Relaxed structures: Cmcm Pd3Te2(110) on R-3m Y2C(10-14)

3 cells of Pd3Te2(110) on 6 of Y2C(10-14), with [001] along [3-2-1-1]; the film is strained by +4.8% and −3.7% in the plane and −0.6% along its normal. The learned potential PET-MAD placed the film on the substrate, for up to three pairs of terminations. DFT then relaxed up to 6 Å on each side of the interface, with the rest of the substrate held and the rest of the film rigid, and the same atoms of each slab alone.

The interface (30 C, 72 Pd, 48 Te and 60 Y atoms), relaxed in r2SCAN+rVV10:
210
Lattice="3.6102 7.3896 0 -18.0509 7.3896 0 0 0 40.32" pbc="T T F"
Y -12.64 6.113 7.267
Y -9.03 6.113 7.267
Y -5.42 6.113 7.267
Y -1.809 6.113 7.267
Y 1.801 6.113 7.267
Y -12.64 13.502 7.267
C -0.004 0.276 7.512
Y -1.805 1.993 7.494
C -14.445 7.666 7.512
C -10.835 7.666 7.512
C -7.225 7.666 7.512
C -3.615 7.666 7.512
C -0.004 7.666 7.512
Y -16.245 9.383 7.494
Y -12.635 9.383 7.494
Y -9.025 9.383 7.494
Y -5.415 9.383 7.494
Y -1.805 9.383 7.494
Y 0 0.418 9.909
C -1.808 2.117 9.926
Y -14.441 7.807 9.909
Y -10.831 7.807 9.909
Y -7.22 7.807 9.909
Y -3.61 7.807 9.909
Y 0 7.807 9.909
C -16.249 9.506 9.926
C -12.639 9.506 9.926
C -9.028 9.506 9.926
C -5.418 9.506 9.926
C -1.808 9.506 9.926
Y -7.221 3.819 10.011
Y -3.611 3.819 10.011
Y -0.001 3.819 10.011
Y -14.441 11.209 10.011
Y -10.831 11.209 10.011
Y -7.221 11.209 10.011
Y -1.805 2.161 12.407
Y -16.246 9.55 12.407
Y -12.636 9.55 12.407
Y -9.026 9.55 12.407
Y -5.415 9.55 12.407
Y -1.805 9.55 12.407
C -7.22 3.862 12.507
C -3.61 3.862 12.507
C 0 3.862 12.507
C -14.441 11.252 12.507
C -10.831 11.252 12.507
C -7.22 11.252 12.507
Y -12.636 5.563 12.607
Y -9.026 5.563 12.607
Y -5.415 5.563 12.607
Y -1.805 5.563 12.607
Y 1.805 5.563 12.607
Y -12.636 12.953 12.607
Y -14.393 11.447 14.848
Y -10.803 11.435 14.923
Y -7.25 3.884 15.026
Y -3.609 3.881 15.047
Y 0.021 3.923 14.97
C -5.43 5.528 15.029
C -1.774 5.533 15.027
C 1.814 5.603 15.039
Y -7.232 11.326 15.018
C -9.082 5.554 15.079
C -12.613 13.05 15.094
C -12.619 5.609 15.175
Y -3.631 7.252 15.169
Y 0.038 7.314 15.247
Y -7.267 7.229 15.261
Y -14.423 14.712 15.418
Y -10.87 7.286 15.587
Y -14.442 7.301 15.726
Te -14.749 10.17 17.323
C -3.618 7.282 17.45
Y -1.787 5.613 17.521
C -7.196 7.151 17.549
C -0.047 7.258 17.53
Y -5.462 5.498 17.61
Y 1.774 5.556 17.645
Te -11.026 10.39 17.591
Y -9.038 5.451 17.714
C -14.5 14.579 17.731
Y -5.469 8.904 17.843
Y -1.815 9.029 17.82
Y -12.749 12.811 17.827
Y -12.591 5.338 17.912
C -10.841 7.034 17.937
C -14.465 6.899 18.034
Pd -3.535 3.591 18.364
Y -8.831 8.691 18.408
Y -1.899 1.279 18.525
Pd -7.356 3.552 18.716
Y -16.387 8.434 19.015
Te -0.09 3.632 19.132
Y -12.672 8.366 19.08
Pd -6.942 10.804 19.5
Te -3.576 6.9 19.607
Pd -7.276 6.641 19.7
Pd -0.482 7.272 19.656
Pd -14.667 11.013 19.808
Pd -14.597 13.881 19.786
Pd -14.559 6.38 20.118
Pd -10.318 6.688 20.068
Pd -10.714 10.736 20.256
Pd -5.445 8.556 20.647
Pd -2.727 9.089 20.641
Pd 1.151 5.389 20.672
Te -5.757 4.217 20.792
Pd -3.672 2.459 20.867
Te -12.359 5.201 21.038
Pd -8.564 8.866 21.126
Te -12.938 12.306 21.372
Pd 1.977 7.971 21.65
Pd -16.607 7.5 21.748
Te -14.691 9.209 21.8
Pd -12.605 7.721 21.911
Te -8.403 6.403 22.132
Te -0.553 7.602 22.243
Te -6.499 10.261 22.242
Te -2.139 3.999 22.328
Te -10.642 9.646 22.769
Te -4.555 7.215 23.016
Te 1.584 4.674 23.093
Pd -4.698 4.469 23.359
Pd -2.493 9.073 23.461
Pd -8.55 11.508 23.508
Pd -10.629 7.058 23.57
Pd -16.767 9.477 23.58
Pd -14.652 13.914 23.611
Pd -14.06 11.138 23.772
Pd -2.224 6.224 23.909
Pd -8.184 8.699 23.924
Pd -3.202 2.143 23.998
Pd -9.268 4.663 24.137
Pd -15.292 7.099 24.242
Pd -0.6 3.992 24.588
Pd -6.617 6.455 24.588
Pd 0.704 6.715 24.6
Pd -12.634 8.919 24.588
Pd -5.312 9.178 24.6
Pd -11.329 11.642 24.6
Te -0.868 1.293 24.86
Te -6.885 3.756 24.86
Te -12.902 6.219 24.86
Te -3.16 4.439 25.818
Te -9.177 6.902 25.818
Te -1.356 8.136 25.818
Te -15.194 9.366 25.818
Te -7.373 10.599 25.818
Te -13.389 13.062 25.818
Te 0.565 5.128 26.776
Te -5.452 7.591 26.776
Te -11.469 10.055 26.776
Pd 0.301 2.423 27.047
Pd -5.716 4.886 27.047
Pd 2.606 7.095 27.037
Pd -11.733 7.349 27.047
Pd -3.411 9.559 27.037
Pd -9.428 12.022 27.037
Pd -3.102 6.675 27.546
Pd -9.119 9.138 27.546
Pd -15.136 11.602 27.546
Pd -4.247 2.622 27.778
Pd -10.264 5.085 27.778
Pd -16.281 7.549 27.778
Pd -1.593 4.396 28.317
Pd -7.61 6.86 28.317
Pd -13.627 9.323 28.317
Pd -0.319 7.095 28.38
Pd -6.336 9.558 28.38
Pd -12.353 12.021 28.38
Te -1.912 1.681 28.624
Te -7.929 4.144 28.624
Te -13.946 6.607 28.624
Te -4.2 4.86 29.426
Te -10.217 7.323 29.426
Te -2.371 8.595 29.443
Te -16.234 9.786 29.426
Te -8.387 11.058 29.443
Te -14.404 13.522 29.443
Te -0.355 5.434 30.564
Te -6.372 7.897 30.564
Te -12.389 10.361 30.564
Pd -0.695 2.707 30.863
Pd -6.712 5.17 30.863
Pd 1.668 7.482 30.899
Pd -12.729 7.633 30.863
Pd -4.349 9.946 30.899
Pd -10.366 12.409 30.899
Pd 2.133 4.604 31.189
Pd -3.884 7.067 31.189
Pd -9.901 9.53 31.189
Pd -5.08 3.025 31.578
Pd -11.097 5.488 31.578
Pd -17.114 7.951 31.578
Pd -2.64 4.59 31.701
Pd -8.657 7.053 31.701
Pd -1.096 7.65 31.714
Pd -14.674 9.517 31.701
Pd -7.113 10.114 31.714
Pd -13.13 12.577 31.714
Te -2.771 2.035 32.55
Te -8.788 4.498 32.55
Te -14.805 6.961 32.55
Te 1.111 2.847 32.942
Te -4.906 5.31 32.942
Te -10.923 7.773 32.942
Te 2.941 6.366 33.026
Te -3.076 8.829 33.026
Te -9.093 11.292 33.026

The strained slab of Cmcm Pd3Te2(110) alone (72 Pd and 48 Te atoms), relaxed in r2SCAN+rVV10:
120
Lattice="3.6102 7.3896 0 -18.0509 7.3896 0 0 0 26.88" pbc="T T F"
Te -3.671 7.184 6.559
Te -9.687 9.65 6.559
Te -15.704 12.112 6.559
Pd -1.807 8.98 7.404
Pd -7.821 11.445 7.403
Pd -13.837 13.909 7.401
Pd -3.859 4.686 7.494
Pd -9.874 7.151 7.493
Pd -15.892 9.612 7.492
Pd -1.477 6.252 7.757
Pd -7.492 8.716 7.755
Pd -13.511 11.18 7.759
Pd -2.611 2.237 7.932
Pd -8.626 4.702 7.936
Pd -14.642 7.165 7.931
Pd 1.432 6.713 8.173
Pd -4.588 9.176 8.173
Pd -10.602 11.64 8.174
Te -0.174 1.378 8.324
Te -6.191 3.84 8.326
Pd 0.177 4.074 8.277
Te -12.206 6.305 8.324
Pd -5.843 6.536 8.278
Pd -11.859 9.001 8.276
Te -0.476 8.062 9.449
Te -6.492 10.526 9.449
Te -12.508 12.992 9.448
Te -2.24 4.404 9.529
Te -8.258 6.87 9.53
Te -14.276 9.331 9.53
Te 1.497 5.104 10.365
Te -4.521 7.567 10.365
Te -10.538 10.03 10.365
Pd 1.164 2.379 10.616
Pd -4.852 4.842 10.617
Pd -10.87 7.305 10.616
Pd -2.524 9.544 10.597
Pd -8.542 12.008 10.596
Pd -14.559 14.47 10.597
Pd -2.173 6.652 11.173
Pd -8.19 9.116 11.175
Pd -14.206 11.579 11.173
Pd -3.305 2.568 11.367
Pd -9.322 5.032 11.366
Pd -15.339 7.495 11.367
Pd -0.682 4.387 11.879
Pd -6.699 6.85 11.879
Pd 0.623 7.11 11.89
Pd -12.716 9.313 11.879
Pd -5.394 9.573 11.89
Pd -11.411 12.036 11.89
Te -0.95 1.687 12.151
Te -6.967 4.151 12.151
Te -12.984 6.614 12.151
Te -3.242 4.834 13.109
Te -9.259 7.297 13.109
Te -1.438 8.531 13.109
Te -15.276 9.76 13.109
Te -7.455 10.994 13.109
Te -13.472 13.457 13.109
Te 0.483 5.523 14.066
Te -5.534 7.986 14.066
Te -11.551 10.449 14.066
Pd 0.219 2.817 14.338
Pd -5.798 5.28 14.338
Pd 2.524 7.49 14.327
Pd -11.815 7.744 14.338
Pd -3.493 9.953 14.327
Pd -9.51 12.416 14.327
Pd -3.184 7.07 14.837
Pd -9.201 9.533 14.837
Pd -15.218 11.996 14.837
Pd -4.329 3.017 15.069
Pd -10.346 5.48 15.069
Pd -16.363 7.943 15.069
Pd -1.675 4.791 15.607
Pd -7.692 7.254 15.607
Pd -13.709 9.717 15.607
Pd -0.401 7.489 15.671
Pd -6.418 9.953 15.671
Pd -12.435 12.416 15.671
Te -1.994 2.075 15.914
Te -8.011 4.538 15.914
Te -14.028 7.002 15.914
Te -4.282 5.254 16.716
Te -10.299 7.718 16.716
Te -2.453 8.99 16.734
Te -16.316 10.181 16.716
Te -8.469 11.453 16.734
Te -14.486 13.916 16.734
Te -0.437 5.829 17.855
Te -6.454 8.292 17.855
Te -12.471 10.755 17.855
Pd -0.777 3.102 18.153
Pd -6.794 5.565 18.153
Pd 1.586 7.877 18.189
Pd -12.811 8.028 18.153
Pd -4.431 10.34 18.189
Pd -10.448 12.803 18.189
Pd 2.051 4.998 18.479
Pd -3.966 7.462 18.479
Pd -9.983 9.925 18.479
Pd -5.162 3.419 18.868
Pd -11.179 5.883 18.868
Pd -17.196 8.346 18.868
Pd -2.722 4.985 18.992
Pd -8.739 7.448 18.992
Pd -1.178 8.045 19.004
Pd -14.756 9.911 18.992
Pd -7.195 10.508 19.004
Pd -13.212 12.971 19.004
Te -2.853 2.43 19.841
Te -8.87 4.893 19.841
Te -14.887 7.356 19.841
Te 1.029 3.241 20.232
Te -4.988 5.705 20.232
Te -11.005 8.168 20.232
Te 2.859 6.76 20.317
Te -3.158 9.223 20.317
Te -9.175 11.687 20.317

The interface (30 C, 72 Pd, 48 Te and 60 Y atoms), relaxed in r2SCAN+rVV10:
210
Lattice="3.6102 7.3896 0 -18.0509 7.3896 0 0 0 40.32" pbc="T T F"
Y -12.64 6.113 7.056
Y -9.03 6.113 7.056
Y -5.42 6.113 7.056
Y -1.809 6.113 7.056
Y 1.801 6.113 7.056
Y -12.64 13.502 7.056
C -0.004 0.276 7.302
Y -1.805 1.993 7.284
C -14.445 7.666 7.302
C -10.835 7.666 7.302
C -7.225 7.666 7.302
C -3.615 7.666 7.302
C -0.004 7.666 7.302
Y -16.245 9.383 7.284
Y -12.635 9.383 7.284
Y -9.025 9.383 7.284
Y -5.415 9.383 7.284
Y -1.805 9.383 7.284
Y 0 0.418 9.698
C -1.808 2.117 9.716
Y -14.441 7.807 9.698
Y -10.831 7.807 9.698
Y -7.22 7.807 9.698
Y -3.61 7.807 9.698
Y 0 7.807 9.698
C -16.249 9.506 9.716
C -12.639 9.506 9.716
C -9.028 9.506 9.716
C -5.418 9.506 9.716
C -1.808 9.506 9.716
Y -7.221 3.819 9.801
Y -3.611 3.819 9.801
Y -0.001 3.819 9.801
Y -14.441 11.209 9.801
Y -10.831 11.209 9.801
Y -7.221 11.209 9.801
Y -1.805 2.161 12.197
Y -16.246 9.55 12.197
Y -12.636 9.55 12.197
Y -9.026 9.55 12.197
Y -5.415 9.55 12.197
Y -1.805 9.55 12.197
C -7.22 3.862 12.297
C -3.61 3.862 12.297
C 0 3.862 12.297
C -14.441 11.252 12.297
C -10.831 11.252 12.297
C -7.22 11.252 12.297
Y -12.636 5.563 12.397
Y -9.026 5.563 12.397
Y -5.415 5.563 12.397
Y -1.805 5.563 12.397
Y 1.805 5.563 12.397
Y -12.636 12.953 12.397
Y -7.237 3.913 14.743
Y -3.596 3.887 14.703
Y -7.206 11.312 14.749
Y -0.013 3.885 14.785
C -9.025 5.577 14.842
C -5.389 5.572 14.774
C -1.806 5.558 14.822
Y -14.436 11.282 14.794
Y -10.806 11.295 14.778
C -12.623 5.592 14.87
C 1.827 5.562 14.906
Y -10.825 7.326 14.937
Y -7.193 7.334 14.911
Y -0.019 7.303 14.949
C -12.643 12.957 14.946
Y -3.568 7.347 14.971
Y -14.443 7.316 15.089
Y -14.42 14.685 15.104
Y -5.347 5.629 17.153
C -7.198 7.362 17.208
C -0.051 7.367 17.249
C -10.771 7.487 17.213
Y -1.872 5.655 17.342
C -3.57 7.258 17.3
Y -12.554 5.708 17.403
Y 1.702 5.705 17.377
Y -8.943 5.799 17.407
C -14.369 7.262 17.409
Y -12.593 13.015 17.455
C -14.456 14.718 17.492
Y -2.029 1.589 17.707
Y -8.839 9.039 17.723
Te -7.226 3.458 17.919
Y -12.623 8.946 17.884
Y -5.399 8.531 18.244
Y -16.197 8.729 18.332
Y -1.749 8.578 18.385
Te -0.042 3.626 18.506
Te -14.436 11.087 18.874
Te -10.642 11.201 19.068
Te -10.622 7.256 19.469
Pd -14.393 6.89 19.559
Te 3.02 7.148 19.713
Pd -2.309 3.647 19.936
Pd -8.808 4.005 20.037
Te -5.27 5.903 20.072
Te -7.212 9.681 20.321
Te -1.347 6.374 20.449
Pd 0.636 8.419 20.608
Pd -13.662 9.267 20.797
Pd 0.014 2.008 21.005
Pd -7.684 6.463 21.119
Pd 1.041 5.658 21.318
Pd -5.207 8.244 21.325
Pd -6.372 3.931 21.404
Pd -12.257 6.497 21.458
Pd -9.348 10.635 21.46
Pd -2.288 8.578 21.66
Te -15.851 7.966 21.763
Pd -12.047 11.267 21.766
Te -3.923 3.101 21.94
Pd -14.124 13.237 21.86
Pd -3.494 6.006 21.993
Pd -15.694 10.712 22.003
Te -9.893 5.312 22.111
Pd -9.805 7.939 22.256
Te -12.194 8.843 22.981
Te -0.035 3.824 23.116
Te -4.199 9.933 23.137
Te -10.183 12.539 23.141
Te 1.829 7.517 23.167
Te -6.065 6.296 23.324
Te -8.347 9.502 23.898
Te -14.289 11.82 24.014
Te -2.22 6.97 24.077
Pd -12.315 13.873 24.137
Pd -3.831 1.575 24.192
Pd -2.622 4.24 24.184
Pd -14.662 9.087 24.181
Pd -8.523 6.814 24.445
Pd -6.225 11.374 24.377
Pd 0.094 6.064 24.796
Pd -5.923 8.527 24.796
Pd -11.94 10.99 24.796
Pd -1.051 2.011 25.028
Pd -7.068 4.474 25.028
Pd -13.085 6.937 25.028
Pd 1.569 3.801 25.522
Pd -4.448 6.264 25.522
Pd 2.874 6.524 25.533
Pd -10.465 8.727 25.522
Pd -3.143 8.987 25.533
Pd -9.16 11.45 25.533
Te -4.715 3.565 25.794
Te -10.732 6.028 25.794
Te -16.749 8.491 25.794
Te -0.99 4.248 26.752
Te -7.007 6.711 26.752
Te 0.814 7.945 26.752
Te -13.024 9.174 26.752
Te -5.203 10.408 26.752
Te -11.22 12.871 26.752
Te -3.282 7.4 27.71
Te -9.299 9.863 27.71
Te -15.316 12.326 27.71
Pd -3.546 4.694 27.981
Pd -9.563 7.158 27.981
Pd -1.241 9.367 27.97
Pd -15.58 9.621 27.981
Pd -7.258 11.831 27.97
Pd -13.275 14.294 27.97
Pd -0.911 6.508 28.487
Pd -6.928 8.972 28.487
Pd -12.945 11.435 28.487
Pd -2.064 2.422 28.696
Pd -8.081 4.885 28.696
Pd -14.098 7.348 28.696
Pd 0.619 4.244 29.243
Pd -5.398 6.707 29.243
Pd -11.415 9.171 29.243
Pd 1.867 6.899 29.294
Pd -4.15 9.362 29.294
Pd -10.167 11.825 29.294
Te 0.286 1.508 29.486
Te -5.731 3.971 29.486
Te -11.748 6.434 29.486
Te -2.025 4.687 30.354
Te -8.041 7.15 30.354
Te -0.183 8.424 30.428
Te -14.059 9.613 30.354
Te -6.2 10.887 30.428
Te -12.217 13.35 30.428
Te 1.954 5.223 31.53
Te -4.063 7.686 31.53
Te -10.08 10.149 31.53
Pd -4.431 4.964 31.621
Pd -10.448 7.427 31.621
Pd -16.465 9.891 31.621
Pd -5.695 2.367 31.682
Pd -11.712 4.83 31.682
Pd -17.729 7.293 31.682
Pd -1.622 6.819 31.91
Pd -7.639 9.282 31.91
Pd -13.656 11.745 31.91
Pd -2.758 2.818 32.089
Pd -8.775 5.281 32.089
Pd -14.792 7.744 32.089
Pd -0.368 4.369 32.337
Pd -6.385 6.832 32.337
Pd -12.402 9.296 32.337
Pd 1.171 7.472 32.426
Pd -4.846 9.936 32.426
Pd -10.863 12.399 32.426
Te -0.586 1.883 33.298
Te -6.603 4.347 33.298
Te -12.62 6.81 33.298

The strained slab of Cmcm Pd3Te2(110) alone (72 Pd and 48 Te atoms), relaxed in r2SCAN+rVV10:
120
Lattice="3.6102 7.3896 0 -18.0509 7.3896 0 0 0 26.88" pbc="T T F"
Te 2.554 7.234 6.579
Te -3.463 9.697 6.579
Te -9.481 12.16 6.579
Te 0.794 3.364 6.665
Te -5.223 5.828 6.665
Te -11.241 8.292 6.666
Te -1.379 6.669 7.076
Te -7.396 9.132 7.077
Te -13.412 11.595 7.077
Pd -1.479 4.115 7.898
Pd -7.496 6.578 7.897
Pd 0.563 8.406 7.903
Pd -13.514 9.041 7.897
Pd -5.454 10.87 7.903
Pd -11.471 13.334 7.902
Pd 0.918 5.666 7.951
Pd -5.099 8.13 7.953
Pd -11.115 10.593 7.957
Pd -0.254 1.617 8.402
Pd -6.271 4.08 8.402
Pd -12.288 6.543 8.402
Pd -3.445 5.999 8.732
Pd -9.462 8.462 8.732
Pd -2.211 8.621 8.723
Pd -15.479 10.925 8.732
Pd -8.227 11.085 8.723
Pd -14.245 13.548 8.723
Te -3.793 3.282 8.974
Te -9.811 5.745 8.974
Te -15.828 8.208 8.975
Te 0.015 3.831 10.204
Te -6.002 6.295 10.204
Te 1.817 7.485 10.172
Te -12.019 8.758 10.203
Te -4.2 9.948 10.172
Te -10.217 12.412 10.172
Te -2.221 6.997 10.982
Te -8.238 9.46 10.982
Te -14.254 11.923 10.982
Pd -3.843 1.619 11.142
Pd -9.86 4.082 11.142
Pd -15.876 6.546 11.142
Pd -2.585 4.274 11.229
Pd -8.602 6.737 11.229
Pd -14.619 9.2 11.229
Pd 0.095 6.06 11.812
Pd -5.922 8.523 11.812
Pd -11.939 10.986 11.812
Pd -1.05 2.006 12.045
Pd -7.067 4.47 12.045
Pd -13.084 6.933 12.045
Pd 1.57 3.797 12.538
Pd -4.447 6.26 12.538
Pd 2.875 6.52 12.55
Pd -10.464 8.723 12.538
Pd -3.142 8.983 12.55
Pd -9.159 11.446 12.55
Te -4.714 3.561 12.81
Te -10.731 6.024 12.81
Te -16.748 8.487 12.81
Te -0.989 4.244 13.768
Te -7.006 6.707 13.768
Te 0.815 7.941 13.768
Te -13.023 9.17 13.768
Te -5.202 10.404 13.768
Te -11.219 12.867 13.768
Te -3.281 7.396 14.726
Te -9.298 9.859 14.726
Te -15.315 12.322 14.726
Pd -3.545 4.69 14.997
Pd -9.562 7.154 14.997
Pd -1.24 9.363 14.987
Pd -15.579 9.617 14.997
Pd -7.257 11.826 14.987
Pd -13.274 14.29 14.987
Pd -0.91 6.504 15.504
Pd -6.927 8.968 15.504
Pd -12.944 11.431 15.504
Pd -2.063 2.418 15.712
Pd -8.08 4.881 15.712
Pd -14.097 7.344 15.712
Pd 0.62 4.24 16.26
Pd -5.397 6.703 16.26
Pd 1.868 6.894 16.31
Pd -11.414 9.166 16.26
Pd -4.149 9.358 16.31
Pd -10.166 11.821 16.31
Te 0.287 1.504 16.502
Te -5.73 3.967 16.502
Te -11.747 6.43 16.502
Te -2.024 4.683 17.371
Te -8.041 7.146 17.371
Te -0.182 8.42 17.444
Te -14.058 9.609 17.371
Te -6.199 10.883 17.444
Te -12.216 13.346 17.444
Te 1.955 5.219 18.546
Te -4.062 7.682 18.546
Te -10.079 10.145 18.546
Pd -4.43 4.96 18.637
Pd -10.447 7.423 18.637
Pd -16.464 9.886 18.637
Pd -5.694 2.363 18.699
Pd -11.711 4.826 18.699
Pd -17.728 7.289 18.699
Pd -1.621 6.815 18.926
Pd -7.638 9.278 18.926
Pd -13.655 11.741 18.926
Pd -2.757 2.814 19.105
Pd -8.774 5.277 19.105
Pd -14.791 7.74 19.105
Pd -0.367 4.365 19.353
Pd -6.384 6.828 19.353
Pd 1.172 7.468 19.443
Pd -12.401 9.292 19.353
Pd -4.845 9.931 19.443
Pd -10.862 12.395 19.443
Te -0.585 1.879 20.314
Te -6.602 4.343 20.314
Te -12.619 6.806 20.314
